Relaxed structures from a DFT study of interstitial H in amorphous InGaZnO4 of low density (4.75 g/cm³)

They can include metastable forms and reference structures, such as a clean host or a free molecule. Learned potentials proposed many of the starting structures, and made any amorphous part.

A periodic cell (24 Ga, 1 H, 24 In, 96 O and 24 Zn atoms, charge +1), relaxed in r2SCAN:
169
Lattice="13.8357 0 0 0 13.8357 0 0 0 13.8357" pbc="T T T"
O 8.665 8.534 0.108
O 5.345 11.517 0.204
O 7.053 5.283 0.299
O 13.284 10.226 0.282
In 3.023 7.45 0.454
O 11.811 7.836 0.573
Zn 1.391 10.55 0.573
O 3.11 9.617 0.693
O 10.238 11.263 0.739
Zn 8.816 4.542 0.825
O 0.988 7.56 0.842
Ga 8.665 10.24 0.99
O 9.838 6.068 1.285
In 11.52 9.754 1.332
O 8.72 2.771 1.536
Zn 5.855 5.555 1.707
Zn 8.037 13.351 1.7
O 13.385 5.419 1.775
O 4.257 6.766 1.911
Zn 8.577 7.49 1.9
Zn 11.646 6.238 1.987
O 7.592 11.363 1.967
Ga 5.774 11.775 1.965
O 6.092 13.575 2.195
O 9.606 9.215 2.444
Zn 0.711 6.73 2.64
O 1.232 10.847 2.55
O 7.1 6.708 2.733
O 4.769 4.399 3.035
O 8.806 0.417 3.241
Ga 8.445 2.272 3.224
O 12.078 10.419 3.237
O 4.59 11.234 3.214
Ga 3.88 5.945 3.521
Ga 2.801 10.992 3.49
O 6.651 2.306 3.592
Ga 13.804 9.983 3.556
Ga 5.943 0.615 3.762
O 11.243 6.705 3.844
O 0.152 8.167 3.815
O 2.145 6.276 4.081
In 10.297 10.081 4.266
O 4.388 1.363 4.353
Ga 5.083 3.173 4.382
Ga 6.621 7.016 4.449
O 3.07 9.391 4.387
O 6.446 8.808 4.692
O 9.184 3.102 4.76
Zn 9.687 6.909 4.816
Zn 4.862 9.869 4.811
O 2.352 12.309 4.767
Ga 8.609 13.322 4.809
O 8.873 11.513 4.89
O 4.942 6.431 4.987
Zn 12.665 7.123 4.956
Zn 3.247 0.119 5.248
O 6.814 13.603 5.227
O 8.063 6.067 5.264
In 1.734 8.23 5.414
O 0.34 10.204 5.408
O 9.254 8.743 5.487
O 1.687 1.321 5.553
O 3.584 3.801 5.591
O 13.344 13.096 5.65
O 12.476 2.216 5.675
Ga 8.05 4.268 5.673
O 9.994 0.181 5.816
Zn 10.475 2.081 5.813
O 6.279 3.836 5.793
Zn 1.873 5.354 5.783
In 7.576 10.095 5.794
Ga 0.965 11.899 5.861
Ga 13.81 1.016 6.046
O 0.339 6.715 6.188
O 11.22 10.663 6.207
O 5.762 11.018 6.166
In 11.394 12.659 6.358
Ga 2.461 2.668 6.514
Zn 13.04 3.826 6.544
O 11.71 8.002 6.539
Zn 12.803 9.671 6.736
Ga 5.889 12.769 6.659
In 4.963 5.157 6.762
O 1.081 3.927 6.942
O 4.279 13.567 6.906
O 11.716 5.075 7.03
O 2.531 8.811 7.272
O 3.019 5.819 7.389
O 8.656 4.274 7.459
In 10.009 8.889 7.509
O 1.108 11.71 7.658
O 10.547 2.422 7.814
O 5.64 6.925 7.801
In 12.799 6.799 7.878
O 7.978 9.739 7.868
O 13.818 1.11 7.952
O 3.025 1.976 8.094
Ga 10.443 4.239 8.06
O 7.017 12.864 8.132
Zn 11.973 1.39 8.215
O 8.989 7.203 8.262
O 11.754 13.265 8.333
In 3.729 7.592 8.387
O 13.489 8.981 8.433
Zn 1.442 9.919 8.433
O 5.325 3.952 8.59
In 7.074 7.984 8.813
In 3.561 13.749 8.83
In 7.327 3.711 8.917
In 1.728 5.027 8.878
In 0.182 13.089 8.916
Zn 7.869 11.232 9.046
O 10.797 10.082 9.117
O 3.799 11.63 9.247
Ga 3.996 2.908 9.336
O 13.64 5.493 9.28
Ga 7.703 13.813 9.546
O 11.608 7.421 9.632
O 7.461 1.797 9.742
O 10.729 4.715 9.815
O 4.992 8.614 9.866
Ga 12.284 9.201 9.861
In 11.044 12.036 9.872
O 9.044 12.604 9.919
O 2.544 6.742 9.965
O 1.894 13.423 10.046
Ga 4.925 10.493 10.071
O 13.168 11.643 10.131
O 4.572 1.369 10.168
In 9.514 6.727 10.19
O 2.827 3.955 10.265
O 1.786 9.64 10.334
O 7.982 4.92 10.476
O 6.668 10.783 10.479
O 7.857 7.922 10.767
In 12.466 5.962 10.959
In 2.336 11.599 11
Ga 6.109 1.506 11.146
Ga 1.779 7.974 11.115
O 6.679 13.604 11.161
Zn 9.777 4.19 11.356
Zn 3.305 5.245 11.624
O 5.172 5.887 11.582
Ga 4.994 7.701 11.581
O 12.422 9.412 11.646
O 4.25 11.018 11.776
O 0.28 7.137 11.917
O 11.343 12.497 11.914
O 10.524 6.217 11.954
In 6.825 4.669 12.243
O 3.269 8.08 12.254
Zn 7.682 9.054 12.297
In 13.091 11.319 12.258
In 6.403 11.93 12.284
O 6.409 2.604 12.509
O 13.04 4.573 12.477
O 1.257 11.64 12.746
O 5.759 8.84 12.809
O 8.985 3.594 12.854
O 8.139 10.957 12.907
H 12.311 4.186 12.978
In 9.643 12.456 12.978
Zn 13.285 8.402 13.228
O 2.516 5.506 13.322
Ga 4.412 10.038 13.367
Zn 10.159 7.231 13.525
Zn 8.166 1.999 13.614
O 8.41 0.073 13.727
In 0.522 5.64 13.763

A periodic cell (24 Ga, 1 H, 24 In, 96 O and 24 Zn atoms, charge +1), relaxed in HSE06:
169
Lattice="13.8357 0 0 0 13.8357 0 0 0 13.8357" pbc="T T T"
O 8.655 8.533 0.107
O 5.347 11.526 0.185
O 7.094 5.231 0.264
O 13.276 10.241 0.267
In 3.002 7.44 0.445
O 11.812 7.854 0.583
Zn 1.383 10.591 0.574
O 3.088 9.608 0.656
Zn 8.896 4.497 0.76
O 0.985 7.529 0.846
O 10.232 11.242 0.752
Ga 8.663 10.222 1.003
O 9.844 6.062 1.275
In 11.528 9.758 1.335
O 8.714 2.772 1.571
Zn 5.882 5.531 1.685
Zn 8.033 13.342 1.718
O 13.383 5.409 1.793
O 4.247 6.727 1.87
Zn 8.571 7.466 1.877
O 7.574 11.348 1.949
Zn 11.635 6.211 2.014
Ga 5.765 11.777 1.952
O 6.087 13.565 2.215
O 9.603 9.213 2.451
Zn 0.721 6.723 2.65
O 1.228 10.848 2.56
O 7.08 6.715 2.716
O 4.773 4.385 3.027
Ga 8.442 2.269 3.244
O 12.073 10.393 3.24
O 4.572 11.205 3.177
O 8.795 0.411 3.26
Ga 3.891 5.935 3.499
Ga 2.79 11.001 3.506
O 6.651 2.301 3.618
Ga 13.803 9.982 3.564
Ga 5.945 0.617 3.773
O 0.162 8.17 3.827
O 11.248 6.665 3.874
O 2.164 6.277 4.08
In 10.284 10.094 4.26
O 4.387 1.362 4.354
Ga 5.077 3.172 4.385
Ga 6.623 7.002 4.438
O 3.06 9.409 4.411
O 6.452 8.789 4.711
O 9.174 3.097 4.778
Zn 9.697 6.913 4.85
Zn 4.876 9.865 4.779
O 2.341 12.32 4.77
Ga 8.604 13.316 4.823
O 8.852 11.503 4.882
O 4.951 6.411 4.971
Zn 12.669 7.136 4.966
O 8.066 6.053 5.243
O 6.812 13.605 5.238
Zn 3.239 0.133 5.262
In 1.732 8.239 5.42
O 0.332 10.216 5.408
O 9.267 8.755 5.497
O 1.683 1.333 5.579
O 12.487 2.228 5.649
O 3.584 3.802 5.601
Ga 8.041 4.263 5.683
O 13.341 13.11 5.651
O 10.001 0.167 5.815
Zn 10.488 2.074 5.802
O 6.269 3.846 5.795
Zn 1.892 5.358 5.783
In 7.573 10.085 5.794
Ga 0.954 11.909 5.862
Ga 13.803 1.029 6.05
O 5.774 11.023 6.139
O 0.351 6.728 6.198
O 11.22 10.684 6.184
In 11.405 12.666 6.361
Ga 2.46 2.68 6.53
Zn 13.036 3.836 6.524
O 11.709 8.011 6.555
Zn 12.789 9.687 6.741
Ga 5.881 12.765 6.659
In 4.968 5.16 6.765
O 1.081 3.937 6.947
O 4.274 13.557 6.92
O 11.725 5.09 7.034
O 2.523 8.802 7.278
O 3.033 5.81 7.4
O 8.643 4.277 7.473
In 10.005 8.889 7.514
O 1.079 11.716 7.656
O 10.573 2.451 7.796
O 5.632 6.93 7.815
In 12.802 6.808 7.878
O 7.967 9.726 7.863
O 13.792 1.109 7.952
Ga 10.441 4.259 8.048
O 3.053 1.986 8.096
O 6.995 12.858 8.138
Zn 11.943 1.368 8.255
O 8.99 7.214 8.275
O 11.736 13.26 8.331
In 3.721 7.589 8.382
O 13.483 8.991 8.434
Zn 1.44 9.925 8.435
O 5.353 3.958 8.602
In 7.077 7.977 8.805
In 3.583 13.768 8.846
In 7.344 3.701 8.939
In 1.716 5.04 8.87
In 0.2 13.111 8.917
Zn 7.849 11.226 9.038
O 10.808 10.091 9.097
Ga 4.012 2.924 9.337
O 13.637 5.51 9.281
O 3.803 11.658 9.266
Ga 7.708 13.799 9.537
O 11.611 7.423 9.627
O 7.473 1.779 9.713
O 10.682 4.75 9.798
O 2.51 6.767 9.941
O 4.964 8.625 9.861
Ga 12.273 9.194 9.853
In 11.046 12.036 9.873
O 9.052 12.594 9.871
O 1.91 13.435 10.038
Ga 4.905 10.499 10.08
O 13.165 11.716 10.145
O 4.594 1.393 10.182
O 2.822 3.971 10.239
In 9.517 6.722 10.191
O 1.775 9.669 10.345
O 7.973 4.867 10.543
O 6.647 10.789 10.478
O 7.85 7.907 10.751
In 12.465 5.973 10.957
In 2.333 11.623 11.009
Ga 6.147 1.512 11.14
Ga 1.751 7.99 11.1
O 6.702 13.607 11.169
Zn 9.781 4.17 11.365
Zn 3.246 5.243 11.629
O 5.114 5.906 11.574
Ga 4.941 7.722 11.564
O 12.433 9.446 11.624
O 4.23 11.018 11.779
O 10.533 6.248 11.939
O 0.26 7.154 11.909
O 11.32 12.476 11.917
In 6.716 4.71 12.223
O 3.229 8.048 12.249
In 13.091 11.339 12.25
Zn 7.663 9.035 12.3
In 6.416 11.928 12.276
O 6.513 2.638 12.462
O 13.028 4.588 12.473
O 1.243 11.681 12.742
O 5.73 8.836 12.794
O 9.342 3.438 12.934
H 12.302 4.157 12.934
O 8.141 10.955 12.894
In 9.652 12.432 13.006
Zn 13.268 8.415 13.218
O 2.475 5.484 13.33
Ga 4.407 10.051 13.368
Zn 10.177 7.232 13.531
Zn 8.308 1.977 13.622
O 8.443 0.046 13.749
In 0.498 5.619 13.786

A periodic cell (24 Ga, 1 H, 24 In, 96 O and 24 Zn atoms, charge -1), relaxed in r2SCAN:
169
Lattice="13.8357 0 0 0 13.8357 0 0 0 13.8357" pbc="T T T"
O 8.507 8.577 0.122
O 5.168 11.46 0.093
O 13.281 10.237 0.224
O 7.047 5.215 0.352
In 2.795 7.185 0.421
Zn 1.397 10.51 0.469
O 10.065 11.164 0.47
O 11.715 7.909 0.565
O 2.964 9.341 0.552
O 0.768 7.415 0.727
Zn 8.75 4.559 0.994
Ga 8.588 10.211 1.05
In 11.47 9.856 1.224
O 9.761 6.14 1.295
O 8.877 2.77 1.606
Zn 8.075 13.346 1.625
Zn 5.788 5.551 1.66
O 13.194 5.354 1.815
O 4.159 6.672 1.837
Ga 5.701 11.848 1.798
Zn 8.499 7.53 1.918
O 7.505 11.394 1.876
Zn 11.556 6.337 1.991
O 6.094 13.621 2.092
O 9.55 9.266 2.47
O 1.255 10.885 2.459
Zn 0.578 6.652 2.569
O 6.993 6.759 2.69
O 4.755 4.336 3.006
O 12.062 10.456 3.128
O 4.584 11.316 3.126
O 8.773 0.361 3.245
Ga 8.467 2.221 3.247
Ga 13.794 9.995 3.425
Ga 2.804 11.046 3.44
O 6.658 2.266 3.547
Ga 3.829 5.864 3.463
Ga 5.956 0.568 3.715
O 0.148 8.172 3.699
O 11.212 6.89 3.837
O 2.098 6.229 4.008
O 3.131 9.412 4.236
In 10.357 10.067 4.301
O 4.43 1.293 4.411
Ga 5.101 3.128 4.367
Ga 6.565 7.055 4.417
O 9.208 3.108 4.738
O 6.476 8.853 4.666
Zn 4.896 9.939 4.749
Zn 9.646 6.949 4.797
O 2.398 12.344 4.755
Ga 8.602 13.295 4.832
O 4.888 6.444 4.901
O 8.88 11.489 4.914
Zn 12.653 7.224 4.964
O 8.032 6.091 5.197
In 1.756 8.255 5.232
O 6.797 13.589 5.222
O 0.361 10.231 5.252
Zn 3.32 0.095 5.43
O 13.349 13.232 5.493
O 12.531 2.295 5.608
O 3.64 3.781 5.559
Ga 8.084 4.291 5.634
O 9.319 8.75 5.57
O 1.787 1.314 5.695
O 6.32 3.846 5.716
Ga 0.891 11.959 5.697
O 9.982 0.234 5.801
Zn 10.532 2.136 5.8
Zn 1.879 5.372 5.757
In 7.607 10.062 5.863
Ga 0.018 1.106 6.035
O 0.381 6.754 6.113
O 11.382 10.77 6.072
O 5.78 11.04 6.162
In 11.44 12.749 6.293
Zn 13.045 3.897 6.542
Ga 2.541 2.72 6.591
O 11.821 8.111 6.58
In 5.029 5.198 6.678
Ga 5.899 12.787 6.699
Zn 12.888 9.81 6.811
O 1.104 3.936 6.891
O 11.715 5.18 6.904
O 2.626 8.838 7.026
O 4.303 13.552 7.152
O 8.714 4.305 7.393
O 3.072 5.731 7.365
O 0.848 11.67 7.48
O 5.641 7.074 7.59
In 10.043 8.706 7.63
O 10.636 2.527 7.766
In 12.935 6.826 7.843
O 13.807 1.143 7.928
O 8.013 9.641 7.908
Ga 10.507 4.357 8.041
O 7.118 12.875 8.088
Zn 11.972 1.414 8.242
O 3.175 2.219 8.226
In 3.673 7.571 8.236
Zn 1.616 9.989 8.242
O 11.745 13.293 8.298
O 8.96 7.104 8.391
O 13.705 9.059 8.445
O 5.486 4.127 8.492
In 0.227 13.095 8.838
In 7.451 3.647 8.869
In 1.706 5.055 8.868
In 7.032 7.91 8.864
O 10.979 10.04 8.992
Zn 7.701 11.161 9.02
In 3.776 0.26 9.137
O 13.553 5.245 9.114
Ga 4.168 3.262 9.405
O 2.984 10.642 9.399
O 2.062 7.057 9.523
O 11.758 7.414 9.526
Ga 7.872 13.763 9.509
O 7.644 1.748 9.664
O 10.674 4.795 9.79
Ga 12.413 9.141 9.824
In 11.102 11.965 9.795
O 9.062 12.394 9.868
O 1.918 13.526 9.884
O 4.896 8.182 9.951
Ga 4.541 10.025 10.086
O 6.242 10.658 10.14
O 13.228 11.706 10.121
O 4.833 1.801 10.274
O 2.901 4.207 10.319
In 9.298 6.38 10.318
O 7.764 4.918 10.42
In 12.39 5.814 10.8
O 7.718 7.806 10.845
O 4.384 12.952 10.832
Ga 1.619 7.767 11.145
In 2.552 11.949 11.144
Ga 6.378 1.477 11.18
O 7.07 13.614 11.226
H 1.377 9.293 11.252
O 12.502 9.39 11.606
Ga 4.984 7.319 11.661
O 5.165 5.509 11.795
O 4.032 10.486 11.805
O 0.137 6.857 11.903
In 5.936 11.948 11.883
O 11.225 12.356 11.852
Zn 3.252 5.03 12.04
O 10.502 6.352 12.004
O 3.148 7.272 12.145
In 13.083 11.327 12.21
In 7.002 4.518 12.299
Zn 7.495 9.052 12.292
O 12.583 4.479 12.456
O 6.696 2.462 12.624
Zn 10.737 4.368 12.614
O 7.736 10.995 12.603
O 1.257 11.716 12.713
In 9.34 12.333 12.662
O 9.085 3.72 12.925
O 5.64 8.514 12.904
Zn 13.232 8.317 13.178
Zn 10.048 7.367 13.526
Ga 4.429 9.818 13.465
Zn 8.419 1.993 13.649
O 2.211 5.109 13.607
In 0.167 5.419 13.694
O 8.708 0.106 13.777

A periodic cell (24 Ga, 1 H, 24 In, 96 O and 24 Zn atoms, charge -1), relaxed in HSE06:
169
Lattice="13.8357 0 0 0 13.8357 0 0 0 13.8357" pbc="T T T"
O 5.221 11.442 0.075
O 8.457 8.544 0.171
O 13.29 10.266 0.238
O 7.09 5.271 0.375
In 2.778 7.171 0.402
O 2.977 9.324 0.508
Zn 1.418 10.529 0.47
O 10.028 11.028 0.484
O 11.731 7.949 0.612
O 0.772 7.405 0.723
Zn 8.869 4.423 0.958
O 9.728 6.079 1.202
Zn 7.902 7 1.228
In 11.531 9.889 1.317
Ga 8.661 10.056 1.293
O 8.836 2.676 1.599
Zn 5.676 5.287 1.677
Zn 8.106 13.286 1.682
O 13.163 5.367 1.779
O 4.092 6.54 1.793
Ga 5.725 11.811 1.785
O 7.517 11.319 1.89
Zn 11.496 6.34 2
O 6.126 13.575 2.111
O 1.301 10.885 2.463
Zn 0.537 6.665 2.56
O 9.758 9.349 2.606
O 6.804 6.603 2.656
O 4.649 4.25 3.022
O 4.594 11.293 3.107
O 12.153 10.574 3.179
O 8.782 0.35 3.288
Ga 8.458 2.199 3.271
O 6.648 2.257 3.546
Ga 3.798 5.841 3.469
Ga 0.011 10.018 3.451
Ga 2.823 11.059 3.468
Ga 5.958 0.554 3.711
O 0.149 8.19 3.712
O 11.243 6.765 3.863
O 2.085 6.234 4.034
O 3.136 9.425 4.267
O 4.436 1.272 4.41
Ga 5.095 3.1 4.404
Ga 6.545 7.033 4.37
In 10.438 10.2 4.374
O 6.511 8.832 4.625
O 9.202 3.127 4.726
Zn 9.619 7.081 4.665
Zn 4.931 9.928 4.713
O 2.388 12.355 4.767
O 4.874 6.424 4.89
Ga 8.601 13.324 4.894
Zn 12.639 7.243 4.986
O 8.89 11.528 4.971
O 8.049 6.13 5.12
In 1.759 8.269 5.247
O 6.79 13.607 5.233
O 0.396 10.238 5.278
Zn 3.303 0.111 5.444
O 13.353 13.259 5.515
O 12.547 2.324 5.586
O 3.672 3.764 5.6
Ga 8.105 4.348 5.612
O 9.373 8.815 5.574
O 1.783 1.343 5.701
O 6.341 3.893 5.688
Ga 0.884 11.978 5.715
O 9.99 0.271 5.838
Zn 10.549 2.175 5.794
Zn 1.861 5.403 5.788
In 7.625 10.051 5.831
Ga 0.018 1.136 6.042
O 0.389 6.793 6.138
O 11.425 10.854 6.13
O 5.811 11.041 6.124
In 11.46 12.822 6.35
Zn 13.04 3.921 6.533
Ga 2.532 2.739 6.607
O 11.84 8.159 6.602
In 5.035 5.206 6.676
Ga 5.88 12.782 6.689
Zn 12.912 9.848 6.849
O 1.105 3.953 6.906
O 11.742 5.222 6.938
O 2.627 8.825 7.049
O 4.281 13.531 7.16
O 8.725 4.34 7.382
O 3.083 5.724 7.383
O 0.811 11.682 7.496
O 5.643 7.074 7.616
In 10.049 8.727 7.633
O 10.688 2.587 7.755
O 13.798 1.153 7.931
In 12.948 6.864 7.858
O 8.008 9.65 7.881
Ga 10.517 4.404 8.046
O 7.077 12.926 8.074
O 3.181 2.216 8.225
In 3.676 7.56 8.245
Zn 1.618 9.999 8.248
Zn 11.968 1.437 8.304
O 11.744 13.331 8.35
O 8.964 7.146 8.411
O 5.508 4.125 8.477
O 13.706 9.071 8.484
In 7.472 3.686 8.862
In 1.711 5.069 8.883
In 7.035 7.951 8.857
In 0.226 13.116 8.856
O 10.976 10.047 9.016
Zn 7.686 11.2 8.965
In 3.772 0.267 9.136
O 13.572 5.287 9.125
Ga 4.182 3.264 9.379
O 2.948 10.649 9.439
O 2.076 7.057 9.535
O 11.766 7.422 9.539
Ga 7.879 13.802 9.472
O 7.65 1.79 9.647
O 9.077 12.439 9.722
O 10.665 4.821 9.803
Ga 12.404 9.146 9.843
In 11.085 11.976 9.819
O 1.923 13.531 9.878
O 4.881 8.178 9.964
O 6.186 10.689 10.03
Ga 4.514 10.017 10.077
O 13.201 11.773 10.154
O 4.835 1.811 10.258
O 2.929 4.217 10.298
In 9.29 6.412 10.321
O 7.786 4.919 10.44
In 12.4 5.832 10.797
O 7.702 7.82 10.838
O 4.368 12.989 10.847
Ga 6.377 1.494 11.152
Ga 1.624 7.747 11.16
In 2.56 11.973 11.156
O 7.066 13.642 11.177
H 1.399 9.277 11.303
O 12.531 9.404 11.616
Ga 4.993 7.307 11.665
O 4.065 10.512 11.799
In 5.938 11.96 11.805
O 5.197 5.5 11.855
O 0.13 6.858 11.915
O 11.187 12.308 11.882
Zn 3.263 5.006 12.041
O 10.479 6.375 12.005
O 3.161 7.235 12.144
In 13.082 11.335 12.221
In 7.03 4.501 12.308
Zn 7.501 9.089 12.286
O 12.569 4.484 12.424
O 7.734 11.012 12.39
Zn 10.706 4.377 12.519
O 6.681 2.464 12.617
O 1.258 11.729 12.704
In 9.344 12.236 12.756
O 9.083 3.652 12.906
O 5.652 8.501 12.906
Zn 13.243 8.334 13.204
Ga 4.45 9.823 13.45
Zn 8.396 1.906 13.626
O 2.176 5.085 13.577
Zn 10.117 7.405 13.557
In 0.148 5.4 13.685
O 8.71 0.032 13.812

A periodic cell (24 Ga, 24 In, 96 O and 24 Zn atoms), relaxed in r2SCAN:
168
Lattice="13.8357 0 0 0 13.8357 0 0 0 13.8357" pbc="T T T"
O 13.276 10.144 0.049
O 5.22 11.499 0.104
O 8.498 8.579 0.196
O 7.052 5.235 0.39
In 2.817 7.218 0.359
O 2.964 9.392 0.544
Zn 1.417 10.547 0.467
O 10.015 11.117 0.517
O 11.697 7.912 0.594
O 0.829 7.405 0.875
Zn 8.735 4.517 1.001
In 11.499 9.876 1.193
Ga 8.609 10.146 1.234
O 9.767 6.096 1.322
O 8.892 2.729 1.596
Zn 8.128 13.356 1.624
Zn 5.758 5.584 1.665
O 4.125 6.691 1.833
Ga 5.718 11.892 1.821
O 13.199 5.341 1.861
O 7.516 11.411 1.872
Zn 11.552 6.293 2.046
Zn 8.495 7.449 1.968
O 6.146 13.656 2.105
O 1.236 10.876 2.417
O 9.572 9.191 2.544
Zn 0.613 6.614 2.652
O 6.953 6.771 2.722
O 4.754 4.375 3.033
O 12.086 10.439 3.097
O 4.593 11.318 3.107
O 8.808 0.387 3.24
Ga 8.487 2.244 3.262
Ga 13.82 9.985 3.435
Ga 2.808 11.065 3.388
Ga 3.835 5.906 3.476
O 6.684 2.328 3.58
Ga 5.976 0.631 3.716
O 0.152 8.174 3.775
O 11.227 6.846 3.876
O 2.108 6.249 4.053
O 3.112 9.457 4.235
In 10.384 10.063 4.312
O 4.446 1.354 4.406
Ga 5.104 3.185 4.404
Ga 6.558 7.086 4.452
O 2.385 12.43 4.612
O 6.473 8.885 4.681
O 9.204 3.139 4.764
Zn 9.666 6.971 4.846
Zn 4.873 9.953 4.798
O 8.901 11.508 4.835
Ga 8.614 13.312 4.815
O 4.872 6.489 4.934
Zn 12.662 7.166 5.006
O 8.033 6.126 5.219
O 0.376 10.33 5.234
O 6.817 13.627 5.214
In 1.796 8.241 5.254
Zn 3.317 0.132 5.372
O 13.338 13.271 5.506
O 3.623 3.836 5.594
Ga 8.069 4.325 5.646
O 9.353 8.756 5.593
Ga 0.93 12.057 5.636
O 1.781 1.341 5.694
O 12.496 2.305 5.654
O 9.962 0.249 5.832
Zn 10.502 2.154 5.839
O 6.3 3.904 5.766
Zn 1.911 5.355 5.789
In 7.645 10.1 5.828
Ga 0.015 1.145 6.052
O 0.392 6.731 6.147
O 11.351 10.795 6.081
O 5.811 11.078 6.152
In 11.44 12.781 6.29
Ga 2.54 2.738 6.601
Zn 13.026 3.906 6.576
O 11.794 8.063 6.631
Zn 12.86 9.765 6.628
In 5.024 5.29 6.739
Ga 5.908 12.825 6.679
O 1.083 3.933 6.906
O 11.681 5.186 6.906
O 2.768 8.859 6.977
O 4.307 13.598 7.09
O 8.685 4.372 7.422
O 1.231 11.94 7.412
O 3.034 5.723 7.45
O 5.589 7.16 7.688
In 10.081 8.768 7.704
O 10.597 2.537 7.822
O 8.197 9.817 7.835
O 13.808 1.185 7.948
In 12.961 6.769 7.866
Zn 1.766 10.152 8.027
Ga 10.481 4.373 8.058
O 0.04 9.228 8.13
O 7.087 12.946 8.114
O 3.141 2.24 8.249
Zn 11.971 1.441 8.252
In 3.548 7.55 8.344
O 11.783 13.3 8.302
O 5.433 4.137 8.509
O 8.86 7.376 8.686
In 7.391 3.645 8.838
In 0.288 13.13 8.802
In 1.597 5.021 8.889
In 6.91 8.222 8.922
Zn 7.691 11.255 8.971
In 3.768 0.294 9.062
O 13.432 5.094 9.146
O 11.168 9.99 9.1
Ga 4.118 3.29 9.442
O 1.731 7.116 9.471
Ga 7.878 13.813 9.528
O 12.106 7.536 9.608
Ga 12.839 9.262 9.644
O 2.845 10.453 9.572
O 7.609 1.779 9.69
O 6.258 10.211 9.71
O 10.573 4.934 9.771
In 11.111 11.945 9.76
O 9.086 12.455 9.875
O 1.94 13.561 9.928
O 13.265 11.67 10.026
O 4.684 8.087 10.052
Ga 4.499 9.937 10.09
O 4.776 1.81 10.306
O 2.869 4.283 10.32
In 9.042 6.304 10.427
O 7.637 4.787 10.498
O 4.491 12.816 10.568
In 12.294 5.823 10.834
O 7.244 7.616 11.047
Ga 1.335 7.751 11.147
In 2.627 11.964 11.105
Ga 6.337 1.491 11.183
O 0.121 9.27 11.161
O 7.047 13.63 11.231
Ga 5.341 7.291 11.625
O 4.23 10.569 11.806
O 11.265 11.947 11.849
O 5.089 5.526 11.942
In 5.933 11.985 11.896
Zn 3.159 5.215 11.994
O 10.38 6.385 12.002
O 13.828 6.783 12.078
O 2.904 7.416 12.084
In 13.302 11.223 12.069
O 7.719 10.949 12.302
In 6.884 4.428 12.39
Zn 7.432 9.023 12.444
O 12.496 4.458 12.495
In 9.361 12.214 12.649
O 6.648 2.376 12.695
Zn 10.674 4.337 12.659
O 1.374 11.75 12.719
O 9.025 3.681 12.925
O 5.581 8.474 13.045
Zn 13.377 8.179 13.441
Ga 4.447 9.85 13.496
Zn 8.425 1.926 13.646
O 2.191 5.119 13.613
Zn 10.03 7.336 13.583
O 8.758 0.029 13.733
In 0.154 5.311 13.749
